Relaxed crystal structures

CsSc4SiTe4 (R-3m), relaxed in r2SCAN+rVV10:
{"group": "R-3m", "cell": {"a": 4.12, "c": 56.867}, "sites": [["Cs", "3b", 0, 0, 0.5], ["Si", "3a", 0, 0, 0], ["Sc", "6c", 0, 0, 0.3095], ["Sc", "6c", 0, 0, 0.0877], ["Te", "6c", 0, 0, 0.3904], ["Te", "6c", 0, 0, 0.2166]]}

CsSc3Te4 (R-3m), relaxed in r2SCAN+rVV10:
{"group": "R-3m", "cell": {"a": 4.218, "c": 46.691}, "sites": [["Cs", "3b", 0, 0, 0.5], ["Sc", "3a", 0, 0, 0], ["Sc", "6c", 0, 0, 0.2613], ["Te", "6c", 0, 0, 0.3689], ["Te", "6c", 0, 0, 0.1064]]}

Cs2Sc9Te12 (P-31m), relaxed in r2SCAN+rVV10:
{"group": "P-31m", "cell": {"a": 7.276, "c": 15.818}, "sites": [["Cs", "2d", "1/3", "2/3", 0.5], ["Sc", "1a", 0, 0, 0], ["Sc", "2c", "1/3", "2/3", 0], ["Sc", "2e", 0, 0, 0.2174], ["Sc", "4h", "1/3", "2/3", 0.2172], ["Te", "6k", 0.3334, 0, 0.1062], ["Te", "6k", 0.6688, 0, 0.3163]]}

K2Sc9Te12 (P-31m), relaxed in r2SCAN+rVV10:
{"group": "P-31m", "cell": {"a": 7.261, "c": 15.063}, "sites": [["K", "2d", "1/3", "2/3", 0.5], ["Sc", "1a", 0, 0, 0], ["Sc", "2c", "1/3", "2/3", 0], ["Sc", "2e", 0, 0, 0.2292], ["Sc", "4h", "1/3", "2/3", 0.2282], ["Te", "6k", 0.3331, 0, 0.1117], ["Te", "6k", 0.6683, 0, 0.333]]}

CsSc10Te12 (P2/m), relaxed in r2SCAN+rVV10:
{"group": "P2/m", "cell": {"a": 7.18, "b": 4.17, "c": 22.84, "beta": 90.38}, "sites": [["Cs", "1c", 0, 0, 0.5], ["Sc", "1a", 0, 0, 0], ["Sc", "1e", 0.5, 0.5, 0], ["Sc", "2m", 0.0021, 0, 0.1498], ["Sc", "2n", 0.5041, 0.5, 0.1499], ["Sc", "2m", 0.0095, 0, 0.3027], ["Sc", "2n", 0.5023, 0.5, 0.3036], ["Te", "2m", 0.3356, 0, 0.0746], ["Te", "2n", 0.8355, 0.5, 0.0744], ["Te", "2m", 0.6705, 0, 0.2241], ["Te", "2n", 0.1709, 0.5, 0.2234], ["Te", "2m", 0.3429, 0, 0.3723], ["Te", "2n", 0.8399, 0.5, 0.3703]]}

CsSc8Si2Te8 (P2/m), relaxed in r2SCAN+rVV10:
{"group": "P2/m", "cell": {"a": 7.035, "b": 4.084, "c": 19.384, "beta": 90.32}, "sites": [["Cs", "1c", 0, 0, 0.5], ["Si", "1a", 0, 0, 0], ["Si", "1e", 0.5, 0.5, 0], ["Sc", "2m", 0.3353, 0, 0.0712], ["Sc", "2n", 0.8344, 0.5, 0.0713], ["Sc", "2m", 0.008, 0, 0.2628], ["Sc", "2n", 0.5022, 0.5, 0.2635], ["Te", "2m", 0.67, 0, 0.17], ["Te", "2n", 0.17, 0.5, 0.1693], ["Te", "2m", 0.3419, 0, 0.348], ["Te", "2n", 0.8388, 0.5, 0.3462]]}

BaSc6Te8 (P2/m), relaxed in PBEsol:
{"group": "P2/m", "cell": {"a": 7.12, "b": 4.175, "c": 14.83, "beta": 90.35}, "sites": [["Ba", "1c", 0, 0, 0.5], ["Sc", "1a", 0, 0, 0], ["Sc", "1e", 0.5, 0.5, 0], ["Sc", "2m", 0.008, 0, 0.2286], ["Sc", "2n", 0.4959, 0.5, 0.2301], ["Te", "2m", 0.6665, 0, 0.114], ["Te", "2n", 0.166, 0.5, 0.1119], ["Te", "2m", 0.3418, 0, 0.339], ["Te", "2n", 0.836, 0.5, 0.3362]]}

CsSc12Si2Te12 (P2/m), relaxed in r2SCAN+rVV10:
{"group": "P2/m", "cell": {"a": 7.084, "b": 4.108, "c": 26.144, "beta": 90.3}, "sites": [["Cs", "1c", 0, 0, 0.5], ["Si", "1a", 0, 0, 0], ["Si", "1e", 0.5, 0.5, 0], ["Sc", "2m", 0.6672, 0, 0.0521], ["Sc", "2n", 0.1675, 0.5, 0.0521], ["Sc", "2m", 0.0009, 0, 0.1897], ["Sc", "2n", 0.5028, 0.5, 0.1896], ["Sc", "2m", 0.0083, 0, 0.326], ["Sc", "2n", 0.5013, 0.5, 0.3267], ["Te", "2m", 0.3345, 0, 0.1243], ["Te", "2n", 0.8347, 0.5, 0.124], ["Te", "2m", 0.6693, 0, 0.2565], ["Te", "2n", 0.1697, 0.5, 0.2559], ["Te", "2m", 0.3416, 0, 0.3879], ["Te", "2n", 0.8383, 0.5, 0.3863]]}

CsSc12Si2Te12 (P2/m), relaxed in r2SCAN+rVV10:
{"group": "P2/m", "cell": {"a": 7.095, "b": 4.096, "c": 49.424, "beta": 90.27}, "sites": [["Cs", "1c", 0, 0, 0.5], ["Cs", "1h", 0.5, 0.5, 0.5], ["Sc", "1a", 0, 0, 0], ["Sc", "1e", 0.5, 0.5, 0], ["Te", "2m", 0.3345, 0, 0.0349], ["Te", "2n", 0.8344, 0.5, 0.0349], ["Sc", "2m", 0.6692, 0, 0.0734], ["Sc", "2n", 0.1693, 0.5, 0.0734], ["Si", "2m", 0.0033, 0, 0.1008], ["Si", "2n", 0.5032, 0.5, 0.1008], ["Sc", "2m", 0.3378, 0, 0.1285], ["Sc", "2n", 0.8374, 0.5, 0.1284], ["Te", "2m", 0.6715, 0, 0.1669], ["Te", "2n", 0.1711, 0.5, 0.1666], ["Sc", "2m", 0.0063, 0, 0.2017], ["Sc", "2n", 0.5032, 0.5, 0.2024], ["Te", "2m", 0.3349, 0, 0.2362], ["Te", "2n", 0.8439, 0.5, 0.2364], ["Sc", "2m", 0.6679, 0, 0.27], ["Te", "2m", 0.0006, 0, 0.3034], ["Te", "2n", 0.4894, 0.5, 0.3032], ["Sc", "2m", 0.3272, 0, 0.3379], ["Sc", "2n", 0.8311, 0.5, 0.337], ["Te", "2m", 0.663, 0, 0.3725], ["Te", "2n", 0.163, 0.5, 0.3728], ["Sc", "2m", -0.0036, 0, 0.4078], ["Sc", "2n", 0.4974, 0.5, 0.408], ["Te", "2m", 0.3313, 0, 0.4416], ["Te", "2n", 0.8315, 0.5, 0.4417]]}

CsSc12Si2Te12 (P-3m1), relaxed in r2SCAN+rVV10:
{"group": "P-3m1", "cell": {"a": 4.118, "c": 47.286}, "sites": [["Cs", "1b", 0, 0, 0.5], ["Si", "2d", "1/3", "2/3", 0.9977], ["Sc", "2c", 0, 0, 0.0346], ["Sc", "2c", 0, 0, 0.1126], ["Sc", "2c", 0, 0, 0.1854], ["Sc", "2c", 0, 0, 0.2582], ["Sc", "2c", 0, 0, 0.3315], ["Sc", "2c", 0, 0, 0.4046], ["Te", "2d", "1/3", "2/3", 0.0766], ["Te", "2d", "1/3", "2/3", 0.8506], ["Te", "2d", "1/3", "2/3", 0.2219], ["Te", "2d", "1/3", "2/3", 0.7053], ["Te", "2d", "1/3", "2/3", 0.3673], ["Te", "2d", "1/3", "2/3", 0.5608]]}

CsSc12Si2Te12 (P21/m), relaxed in r2SCAN+rVV10:
{"group": "P2_1/m", "cell": {"a": 7.098, "b": 8.197, "c": 26.239, "beta": 95.14}, "sites": [["Cs", "2e", 0.1822, 0.25, 0.5012], ["Si", "2e", 0.0001, 0.25, 0], ["Si", "2b", 0.5, 0, 0], ["Sc", "2e", 0.6838, 0.25, 0.0521], ["Sc", "2e", 0.3162, 0.25, 0.9479], ["Sc", "4f", 0.1839, -0.0001, 0.0521], ["Sc", "2e", 0.0619, 0.25, 0.19], ["Sc", "2e", 0.9385, 0.25, 0.8101], ["Sc", "4f", 0.5623, 0.0005, 0.1898], ["Sc", "2e", 0.1112, 0.25, 0.3262], ["Sc", "2e", 0.8936, 0.25, 0.6737], ["Sc", "4f", 0.6064, -0.001, 0.327], ["Te", "2e", 0.3737, 0.25, 0.1242], ["Te", "2e", 0.626, 0.25, 0.8756], ["Te", "4f", 0.874, 0.0001, 0.1242], ["Te", "2e", 0.7511, 0.25, 0.2567], ["Te", "2e", 0.2497, 0.25, 0.7436], ["Te", "4f", 0.251, -0.0001, 0.2563], ["Te", "2e", 0.4654, 0.25, 0.3876], ["Te", "2e", 0.5444, 0.25, 0.6125], ["Te", "4f", 0.9617, 0.0011, 0.3872]]}
